Relaxed crystal structures

Li2CuCoO4 (Imma), relaxed in r2SCAN:
{"group": "Imma", "cell": {"a": 5.672, "b": 5.747, "c": 8.078}, "sites": [["Li", "4a", 0, 0, 0], ["Li", "4c", 0.25, 0.25, 0.25], ["Cu", "4b", 0, 0, 0.5], ["Co", "4d", 0.25, 0.25, 0.75], ["O", "8h", 0, 0.0249, 0.7448], ["O", "8i", 0.2406, 0.25, 0.5131]]}

Li2CuCoO4 (P2/m), relaxed in r2SCAN:
{"group": "P2/m", "cell": {"a": 4.947, "b": 2.844, "c": 4.968, "beta": 109.32}, "sites": [["Cu", "1a", 0, 0, 0], ["Co", "1e", 0.5, 0.5, 0], ["Li", "1f", 0, 0.5, 0.5], ["Li", "1g", 0.5, 0, 0.5], ["O", "2m", 0.2696, 0, 0.7802], ["O", "2n", 0.7468, 0.5, 0.7737]]}
